Relaxed structures from a DFT study of H on N's site at the threading screw (c-type) dislocation in GaN (P63mc)

They can include metastable forms and reference structures, such as a clean host or a free molecule. Learned potentials proposed many of the starting structures, and made any amorphous part.

The defect in the dipole's cell (Ga336HN335, charge +1, net moment 1 μB), relaxed in r2SCAN:
672
Lattice="17.5781 -19.2567 2.5678 20.6375 19.2567 -2.5087 0 0 10.3674" pbc="T T T"
N 15.395 13.285 -1.366
N 16.971 10.53 -1.328
N 23.314 10.565 -1.314
N 24.899 13.329 -1.301
N 20.142 10.551 -1.243
N 18.556 13.307 -1.179
N 21.728 13.323 -1.162
N 23.301 16.092 -0.994
Ga 13.749 8.695 -0.903
Ga 26.522 8.733 -0.911
N 20.132 16.079 -0.943
Ga 15.354 11.439 -0.78
Ga 15.341 5.949 -0.653
Ga 24.914 6.003 -0.703
Ga 16.943 8.699 -0.676
Ga 23.327 8.734 -0.68
Ga 24.928 11.478 -0.744
Ga 20.135 8.717 -0.6
Ga 18.542 11.454 -0.611
Ga 21.734 11.471 -0.6
Ga 16.951 14.195 -0.552
Ga 18.538 5.964 -0.509
Ga 21.728 5.982 -0.521
Ga 20.138 14.209 -0.455
Ga 23.328 14.221 -0.514
Ga 23.315 3.251 -0.354
N 4.255 3.242 -0.254
Ga 16.947 3.214 -0.325
Ga 20.135 3.229 -0.279
Ga 18.543 16.951 -0.23
Ga 21.719 16.964 -0.225
Ga 12.197 0.461 0.018
Ga 15.379 0.467 -0.008
Ga 18.559 0.472 0.006
Ga 21.729 0.49 0.014
Ga 24.894 0.514 -0.027
N 32.821 3.212 -0.02
N 7.5 3.232 0.058
N 9.267 0.389 0.231
Ga 2.64 2.289 0.228
Ga 23.378 -2.263 0.409
Ga 5.833 2.287 0.35
Ga 34.471 2.265 0.376
N 31.235 5.976 0.437
Ga 13.822 -2.284 0.477
N 9.054 5.951 0.508
N 28.271 -3.159 0.565
Ga 31.265 2.267 0.643
N 29.614 3.254 0.584
Ga 26.588 -2.216 0.658
N 10.62 8.704 0.71
N 29.657 8.733 0.709
Ga 24.981 -5.018 0.806
N 8.95 -3.147 0.767
N 10.742 3.215 0.809
Ga 32.873 5.024 0.819
N 29.794 -5.952 0.851
N 7.432 -5.925 0.906
Ga 12.242 -5.024 0.898
Ga 10.634 -2.244 0.931
Ga 9.053 2.385 0.872
Ga 7.395 5.031 0.875
N 28.06 5.975 0.885
N 12.221 5.946 0.979
N 26.483 8.736 1.045
Ga 10.651 -7.77 1.124
Ga 26.567 -7.787 1.104
N 13.791 8.698 1.052
Ga 28.152 -5.009 1.238
N 31.435 -3.208 1.197
Ga 8.985 7.776 1.16
N 15.392 11.437 1.173
N 24.899 11.498 1.211
N 5.818 -3.164 1.308
N 26.434 3.244 1.293
Ga 29.714 5.047 1.27
N 15.369 5.922 1.303
N 24.888 5.977 1.253
N 16.963 8.687 1.278
N 23.308 8.729 1.274
N 18.553 11.464 1.343
Ga 9.064 -4.985 1.351
N 13.797 3.139 1.44
Ga 10.582 5.023 1.396
N 18.547 5.935 1.446
N 21.723 5.951 1.433
N 20.136 8.708 1.354
N 21.724 11.483 1.353
N 16.977 14.222 1.403
N 23.31 14.254 1.441
Ga 7.479 -7.769 1.48
Ga 29.74 -7.797 1.474
N 34.549 -3.186 1.54
Ga 12.163 7.784 1.548
Ga 28.116 7.812 1.512
N 20.139 14.237 1.499
Ga 29.811 -2.303 1.628
H 29.338 0.244 1.624
Ga 28.052 2.271 1.642
N 16.965 3.168 1.631
N 23.311 3.185 1.602
Ga 31.352 -5.067 1.728
N 7.167 -0.371 1.657
N 20.141 3.183 1.676
Ga 13.757 10.532 1.666
Ga 26.524 10.57 1.698
N 18.548 16.992 1.724
N 21.717 17.002 1.73
Ga 5.88 -5.031 1.774
N 4.175 -0.39 1.801
Ga 26.52 5.097 1.784
Ga 15.346 7.782 1.848
Ga 24.925 7.826 1.828
Ga 7.4 -2.253 1.881
N 1.045 -0.411 1.851
N 33.007 -0.405 1.877
N 36.119 -0.419 1.922
N 15.406 0.396 1.947
Ga 13.749 5.027 1.873
Ga 16.954 10.523 1.904
Ga 23.334 10.566 1.917
Ga 15.377 13.246 1.869
Ga 24.932 13.32 1.928
N 12.248 0.291 1.973
N 18.572 0.421 1.962
N 21.735 0.434 1.972
N 24.917 0.41 1.957
Ga 18.543 7.792 1.998
Ga 21.736 7.81 1.992
Ga 20.142 10.548 1.988
N 29.955 -0.42 2.081
Ga 12.225 2.22 2.053
Ga 16.945 5.043 2.099
Ga 23.331 5.071 2.065
Ga 18.549 13.285 2.052
Ga 21.738 13.304 2.068
N 18.617 -16.021 2.245
Ga 4.257 -2.279 2.183
Ga 32.951 -2.312 2.187
N 2.627 2.353 2.184
Ga 20.138 5.057 2.158
Ga 23.328 16.058 2.234
N 15.406 -16.029 2.296
N 17.011 -2.337 2.278
N 20.199 -2.326 2.27
Ga 8.807 0.343 2.305
Ga 15.373 2.288 2.318
Ga 24.918 2.338 2.258
N 34.462 2.338 2.337
N 5.811 2.382 2.3
Ga 20.135 16.041 2.286
N 13.834 -2.362 2.429
N 23.395 -2.321 2.372
Ga 18.55 2.303 2.397
Ga 21.729 2.322 2.396
N 17.005 -13.289 2.493
N 20.216 -13.284 2.507
N 18.61 -5.073 2.487
N 21.807 -5.066 2.548
N 13.794 -13.292 2.634
N 18.609 -10.55 2.602
N 17.01 -7.815 2.626
N 20.211 -7.809 2.621
N 15.416 -5.082 2.579
N 26.613 -2.348 2.638
Ga 2.618 0.464 2.586
Ga 5.725 0.475 2.58
N 31.264 2.37 2.612
N 23.428 -13.288 2.693
N 15.404 -10.554 2.672
N 21.816 -10.547 2.688
Ga 16.99 -0.454 2.7
Ga 20.146 -0.446 2.709
Ga 23.272 -0.431 2.749
Ga 34.562 0.44 2.695
Ga 31.555 0.506 2.73
Ga 37.691 0.455 2.667
Ga 17.025 -16.972 2.797
N 13.812 -7.817 2.783
N 23.411 -7.806 2.769
N 25.001 -5.073 2.763
Ga 13.839 -0.46 2.75
N 8.967 2.271 2.828
N 7.425 5.062 2.829
N 32.85 5.073 2.776
N 25.017 -10.551 2.927
N 12.202 -10.537 2.889
N 12.231 -5.092 2.85
N 10.678 -2.422 2.891
Ga 18.602 -3.205 2.982
Ga 21.776 -3.199 3.032
Ga 26.157 -0.584 2.979
Ga 4.209 3.214 2.973
Ga 15.422 -14.226 3.112
Ga 18.611 -14.221 3.054
Ga 21.796 -14.221 3.146
N 10.61 -7.772 3.081
N 26.6 -7.803 3.061
Ga 15.436 -3.213 3.064
Ga 10.716 -0.537 3.104
N 9.032 7.769 3.118
Ga 17.016 -11.473 3.229
Ga 20.201 -11.468 3.239
Ga 17.021 -5.965 3.202
Ga 20.198 -5.958 3.19
N 28.185 -5.067 3.195
Ga 24.949 -3.224 3.225
Ga 32.892 3.202 3.203
N 29.633 4.998 3.228
Ga 15.428 -8.723 3.332
Ga 18.61 -8.716 3.255
Ga 21.791 -8.714 3.331
Ga 23.373 -5.96 3.331
N 9.01 -4.992 3.312
Ga 7.381 3.18 3.271
Ga 13.828 -11.471 3.37
Ga 23.384 -11.471 3.408
N 7.434 -7.753 3.438
N 29.783 -7.799 3.43
Ga 13.85 -5.977 3.375
Ga 12.299 -3.243 3.357
N 10.628 4.972 3.357
N 12.204 7.755 3.506
N 28.069 7.783 3.47
Ga 12.239 -8.705 3.554
Ga 24.971 -8.719 3.555
Ga 26.549 -5.97 3.646
N 29.9 -2.55 3.561
N 27.954 2.134 3.615
N 13.788 10.533 3.623
Ga 10.654 -11.462 3.654
Ga 10.654 -5.935 3.714
N 31.418 -5.1 3.678
N 5.846 -4.979 3.733
N 26.467 5.022 3.737
Ga 8.98 5.925 3.732
Ga 31.286 5.93 3.666
N 26.489 10.56 3.654
Ga 28.18 -3.262 3.803
N 7.431 -2.171 3.841
Ga 29.632 3.141 3.756
N 13.795 4.987 3.83
N 15.375 7.766 3.803
N 24.897 7.797 3.782
N 15.374 13.308 3.821
Ga 9.064 -8.693 3.881
Ga 28.149 -8.72 3.892
N 21.725 7.795 3.945
Ga 10.572 8.697 3.938
Ga 29.702 8.714 3.935
N 16.964 10.539 3.857
N 20.139 10.554 3.941
N 23.314 10.562 3.871
N 24.898 13.327 3.883
Ga 9.08 -3.166 3.972
N 12.241 2.176 3.999
Ga 10.565 3.137 4.001
N 23.303 5.038 4.018
N 18.552 7.782 3.951
N 18.545 13.316 4.006
N 21.723 13.324 4.022
Ga 29.749 -5.977 4.072
Ga 7.479 -5.93 4.133
N 32.974 -2.279 4.139
N 4.258 -2.231 4.139
Ga 29.767 -0.711 4.071
N 16.965 5.014 4.053
N 20.137 5.029 4.111
Ga 28.115 5.957 4.117
N 24.861 2.267 4.21
Ga 12.153 5.931 4.206
N 20.118 16.084 4.242
N 23.295 16.093 4.19
N 15.38 2.247 4.272
N 21.721 2.277 4.349
Ga 13.749 8.698 4.28
Ga 26.524 8.724 4.273
N 18.554 2.266 4.351
Ga 15.346 11.453 4.403
Ga 24.928 11.475 4.44
Ga 31.391 -3.324 4.458
Ga 5.899 -3.175 4.533
N 2.652 0.504 4.539
N 5.854 0.538 4.513
Ga 26.52 3.216 4.48
Ga 15.341 5.95 4.53
Ga 24.924 5.982 4.482
Ga 16.94 8.704 4.508
Ga 23.331 8.727 4.504
N 37.682 0.492 4.621
Ga 20.135 8.719 4.584
Ga 18.538 11.46 4.573
Ga 21.734 11.47 4.584
Ga 16.938 14.209 4.631
N 13.774 -0.51 4.706
N 16.971 -0.492 4.655
N 20.146 -0.483 4.662
N 23.297 -0.474 4.702
N 31.322 0.397 4.684
N 34.505 0.476 4.65
Ga 13.739 3.2 4.663
Ga 18.537 5.966 4.675
Ga 21.73 5.982 4.662
Ga 20.132 14.213 4.729
Ga 23.326 14.221 4.67
N 17.017 -16.916 4.754
Ga 34.531 -3.235 4.766
N 26.342 -0.489 4.836
Ga 23.318 3.253 4.826
N 18.594 -3.229 4.937
Ga 7.51 -0.403 4.897
Ga 28.008 0.44 4.867
N 4.254 3.243 4.931
Ga 16.946 3.215 4.859
Ga 20.133 3.231 4.906
N 18.608 -14.173 5.008
N 15.39 -3.235 5.02
N 21.796 -3.223 4.987
Ga 4.265 -0.448 5.036
Ga 18.523 16.956 4.955
Ga 21.711 16.965 4.959
N 15.409 -14.179 5.068
N 21.805 -14.164 5.099
N 20.209 -5.965 5.144
Ga 1.068 -0.461 5.082
Ga 32.916 -0.513 5.12
N 10.466 -0.407 5.084
N 17.007 -11.442 5.182
N 20.21 -11.437 5.192
N 18.609 -8.704 5.209
N 17.003 -5.97 5.156
N 25 -3.228 5.182
Ga 36.103 -0.477 5.156
Ga 12.195 0.461 5.202
Ga 15.377 0.467 5.176
Ga 18.552 0.473 5.192
Ga 21.709 0.491 5.211
Ga 24.819 0.554 5.246
N 7.5 3.233 5.242
N 32.811 3.205 5.163
N 13.804 -11.446 5.325
N 15.403 -8.708 5.286
N 21.814 -8.705 5.285
N 13.794 -5.967 5.331
N 23.413 -5.966 5.288
N 12.165 -3.209 5.321
N 23.412 -11.447 5.362
N 9.266 0.389 5.415
Ga 2.639 2.29 5.412
Ga 15.432 -16.055 5.523
Ga 18.612 -16.047 5.474
N 12.197 -8.707 5.511
N 25.015 -8.716 5.512
Ga 16.998 -2.285 5.508
Ga 20.18 -2.28 5.5
Ga 5.833 2.287 5.534
N 10.605 -11.475 5.611
N 26.614 -5.955 5.605
Ga 23.361 -2.267 5.594
Ga 34.466 2.262 5.558
N 31.225 5.952 5.622
Ga 17.016 -13.301 5.723
Ga 20.198 -13.295 5.737
N 10.59 -5.938 5.673
Ga 18.603 -5.038 5.718
Ga 13.82 -2.285 5.661
N 29.551 3.174 5.725
N 9.054 5.953 5.692
Ga 18.607 -10.546 5.833
N 9.019 -8.705 5.837
N 28.196 -8.724 5.85
Ga 15.421 -5.042 5.81
Ga 21.787 -5.034 5.779
N 28.224 -3.164 5.753
Ga 31.25 2.232 5.787
Ga 13.834 -13.303 5.861
Ga 23.379 -13.302 5.92
Ga 15.423 -10.549 5.902
Ga 21.792 -10.546 5.918
Ga 17.015 -7.795 5.857
Ga 20.2 -7.791 5.852
Ga 26.527 -2.278 5.891
N 10.62 8.709 5.894
N 29.655 8.726 5.891
Ga 13.83 -7.795 6.014
Ga 23.385 -7.793 6
N 29.784 -5.948 6.029
Ga 24.965 -5.033 6.004
N 8.948 -3.148 5.951
N 10.742 3.216 5.993
Ga 32.872 5.014 6.007
Ga 12.235 -10.551 6.116
N 7.43 -5.928 6.09
Ga 12.241 -5.026 6.082
Ga 10.633 -2.245 6.115
Ga 9.053 2.385 6.056
Ga 7.396 5.032 6.059
N 28.063 5.959 6.069
Ga 24.978 -10.556 6.155
N 12.222 5.947 6.162
N 13.792 8.701 6.236
N 26.486 8.728 6.228
Ga 10.649 -7.774 6.308
Ga 26.564 -7.79 6.29
Ga 8.986 7.779 6.344
Ga 28.145 -5.01 6.423
N 31.35 -3.149 6.399
N 26.484 3.17 6.443
Ga 29.707 5.002 6.431
N 24.896 5.957 6.434
N 15.389 11.447 6.356
N 24.9 11.495 6.395
Ga 9.063 -4.987 6.535
N 5.816 -3.165 6.492
N 15.37 5.923 6.487
N 16.962 8.69 6.461
N 20.137 8.708 6.537
N 23.312 8.722 6.457
N 18.553 11.466 6.526
N 21.726 11.481 6.536
N 13.799 3.139 6.624
Ga 10.583 5.024 6.579
N 18.549 5.935 6.629
N 21.726 5.949 6.617
N 16.976 14.228 6.585
N 23.311 14.252 6.624
Ga 7.478 -7.773 6.665
Ga 29.737 -7.793 6.657
N 34.514 -3.167 6.724
Ga 12.163 7.786 6.732
Ga 28.116 7.799 6.696
N 20.14 14.237 6.682
Ga 29.711 -2.194 6.802
N 7.164 -0.372 6.841
N 16.968 3.167 6.815
N 23.327 3.185 6.785
Ga 31.322 -5.038 6.908
N 28.207 0.366 6.877
Ga 28.122 2.315 6.94
N 20.148 3.181 6.861
Ga 26.527 5.056 6.94
Ga 13.758 10.535 6.851
Ga 26.525 10.565 6.881
N 18.553 16.995 6.907
N 21.719 17.002 6.913
Ga 5.878 -5.032 6.958
N 1.029 -0.41 7.036
N 4.169 -0.39 6.985
Ga 15.346 7.783 7.031
Ga 24.931 7.814 7.009
Ga 15.373 13.258 7.049
Ga 7.398 -2.253 7.065
N 32.88 -0.376 7.085
N 36.074 -0.412 7.112
N 15.409 0.395 7.131
N 18.581 0.42 7.147
Ga 13.749 5.027 7.056
Ga 16.952 10.527 7.086
Ga 23.336 10.561 7.1
Ga 24.933 13.318 7.111
N 12.249 0.291 7.157
N 21.761 0.427 7.165
N 24.949 0.427 7.186
Ga 12.227 2.22 7.237
Ga 18.543 7.792 7.182
Ga 21.737 7.808 7.176
Ga 20.142 10.548 7.172
Ga 18.548 13.286 7.234
N 29.455 -0.267 7.31
Ga 16.946 5.043 7.283
Ga 20.14 5.055 7.342
Ga 23.333 5.068 7.251
Ga 21.739 13.302 7.251
N 18.616 -16.021 7.43
Ga 4.253 -2.279 7.367
Ga 32.907 -2.293 7.374
N 2.624 2.353 7.368
Ga 23.329 16.057 7.417
N 15.402 -16.031 7.48
N 17.012 -2.337 7.462
N 20.203 -2.326 7.455
Ga 8.806 0.342 7.489
Ga 15.375 2.288 7.502
Ga 24.935 2.338 7.455
N 34.445 2.345 7.517
N 5.809 2.381 7.483
Ga 20.138 16.041 7.469
N 13.834 -2.362 7.613
N 23.405 -2.318 7.551
Ga 18.555 2.302 7.581
Ga 21.742 2.316 7.577
N 17.004 -13.29 7.677
N 20.216 -13.283 7.692
N 18.611 -5.072 7.672
N 21.81 -5.061 7.733
N 13.79 -13.297 7.818
N 18.609 -10.549 7.786
N 17.01 -7.815 7.81
N 20.213 -7.807 7.805
N 15.416 -5.083 7.763
Ga 2.609 0.463 7.77
Ga 5.721 0.475 7.764
Ga 37.667 0.455 7.85
N 31.222 2.429 7.781
N 23.429 -13.286 7.877
N 15.402 -10.556 7.856
N 21.818 -10.544 7.872
N 26.627 -2.314 7.853
Ga 13.841 -0.461 7.934
Ga 16.995 -0.454 7.884
Ga 20.165 -0.445 7.892
Ga 23.343 -0.43 7.935
Ga 26.57 -0.398 7.947
Ga 34.499 0.449 7.878
Ga 31.375 0.557 7.882
Ga 17.024 -16.973 7.981
N 13.81 -7.82 7.967
N 23.415 -7.797 7.955
N 12.231 -5.094 8.034
N 25.008 -5.039 7.96
N 8.967 2.27 8.011
N 7.424 5.062 8.012
N 32.849 5.08 7.963
N 12.197 -10.545 8.072
N 25.019 -10.546 8.111
N 10.678 -2.423 8.075
Ga 18.611 -14.22 8.238
N 26.604 -7.789 8.246
Ga 15.438 -3.213 8.247
Ga 18.606 -3.204 8.166
Ga 21.79 -3.192 8.214
Ga 4.207 3.214 8.157
Ga 15.42 -14.227 8.296
Ga 21.797 -14.219 8.33
N 10.608 -7.775 8.265
Ga 10.716 -0.537 8.287
N 9.032 7.769 8.302
Ga 17.016 -11.473 8.413
Ga 20.202 -11.466 8.423
Ga 18.611 -8.715 8.439
Ga 17.022 -5.965 8.385
Ga 20.202 -5.955 8.373
N 28.206 -5.043 8.382
Ga 24.984 -3.163 8.418
Ga 32.877 3.204 8.385
N 29.637 5.049 8.393
Ga 15.428 -8.724 8.516
Ga 21.795 -8.709 8.515
Ga 23.384 -5.944 8.515
N 9.01 -4.993 8.495
Ga 12.299 -3.244 8.541
Ga 7.38 3.18 8.454
N 10.627 4.972 8.541
Ga 13.826 -11.474 8.553
Ga 23.386 -11.467 8.592
N 7.433 -7.757 8.622
N 29.785 -7.791 8.614
Ga 13.85 -5.978 8.558
Ga 12.237 -8.71 8.737
Ga 24.975 -8.711 8.739
N 12.204 7.754 8.69
N 28.069 7.802 8.653
Ga 10.648 -11.474 8.835
Ga 26.558 -5.949 8.825
N 29.917 -2.409 8.777
Ga 31.291 5.955 8.845
N 13.791 10.529 8.806
N 26.489 10.566 8.837
Ga 10.654 -5.937 8.897
N 31.409 -5.071 8.856
N 5.846 -4.981 8.916
N 27.954 2.325 8.873
N 26.453 5.064 8.898
Ga 8.98 5.924 8.916
Ga 28.195 -3.227 8.964
N 7.431 -2.172 9.024
Ga 29.65 3.24 9.008
N 13.795 4.987 9.014
N 15.376 7.764 8.987
N 24.893 7.811 8.963
Ga 9.063 -8.698 9.064
Ga 28.151 -8.714 9.076
N 18.554 7.778 9.134
N 21.725 7.795 9.129
Ga 10.572 8.696 9.121
Ga 29.704 8.723 9.119
Ga 9.08 -3.167 9.155
N 12.242 2.176 9.182
Ga 10.565 3.136 9.185
N 16.965 5.012 9.237
N 23.303 5.04 9.205
Ga 29.753 -5.97 9.261
Ga 7.479 -5.932 9.317
N 32.99 -2.261 9.319
N 4.259 -2.232 9.322
N 20.138 5.027 9.295
Ga 28.108 5.981 9.294
Ga 29.727 -0.624 9.403
N 24.873 2.287 9.408
Ga 12.152 5.93 9.389
N 15.381 2.247 9.455
N 18.555 2.265 9.535
N 21.724 2.277 9.53
Ga 31.402 -3.297 9.631
Ga 5.9 -3.176 9.716
N 2.652 0.503 9.721
N 5.854 0.537 9.695
Ga 26.483 3.306 9.701
N 16.975 -0.492 9.838
N 20.158 -0.482 9.846
N 31.31 0.432 9.847
N 34.505 0.488 9.825
N 37.683 0.494 9.802
Ga 13.74 3.199 9.846
N 17.009 -16.916 9.937
N 13.776 -0.51 9.89
N 23.324 -0.475 9.888
N 26.491 -0.429 9.933
Ga 34.537 -3.231 9.952
N 18.6 -3.227 10.121
Ga 7.511 -0.403 10.08
Ga 27.967 0.767 10.14
N 18.607 -14.174 10.192
N 15.392 -3.234 10.203
N 21.809 -3.219 10.172
Ga 4.265 -0.449 10.219
N 15.407 -14.18 10.251
N 21.805 -14.164 10.283
N 17.006 -5.968 10.339
N 20.214 -5.963 10.328
Ga 1.068 -0.46 10.264
Ga 32.917 -0.502 10.286
Ga 36.102 -0.473 10.334
N 10.467 -0.407 10.267
N 17.008 -11.442 10.366
N 20.211 -11.436 10.376
N 18.611 -8.703 10.392
N 25.036 -3.193 10.379
N 13.805 -11.444 10.508
N 23.413 -11.446 10.546
N 15.405 -8.706 10.47
N 21.817 -8.701 10.469
N 13.796 -5.964 10.514
N 23.423 -5.956 10.471
N 12.167 -3.207 10.504
Ga 15.423 -16.057 10.706
Ga 18.608 -16.049 10.657
N 12.2 -8.702 10.693
N 25.018 -8.713 10.695
Ga 17.002 -2.285 10.691
Ga 20.188 -2.279 10.68
N 10.61 -11.457 10.791
N 26.625 -5.949 10.783
Ga 17.015 -13.302 10.906
Ga 20.197 -13.295 10.92
N 10.591 -5.936 10.856
Ga 18.606 -5.037 10.901
Ga 13.835 -13.301 11.045
Ga 18.608 -10.546 11.016
N 9.021 -8.698 11.02
N 28.198 -8.724 11.033
Ga 17.017 -7.794 11.04
Ga 20.202 -7.79 11.035
Ga 15.423 -5.04 10.993
Ga 21.793 -5.031 10.96
Ga 23.379 -13.302 11.103
Ga 15.424 -10.548 11.085
Ga 21.794 -10.544 11.101
Ga 13.832 -7.792 11.197
Ga 23.389 -7.788 11.182
Ga 24.979 -10.555 11.338
Ga 12.24 -10.543 11.299
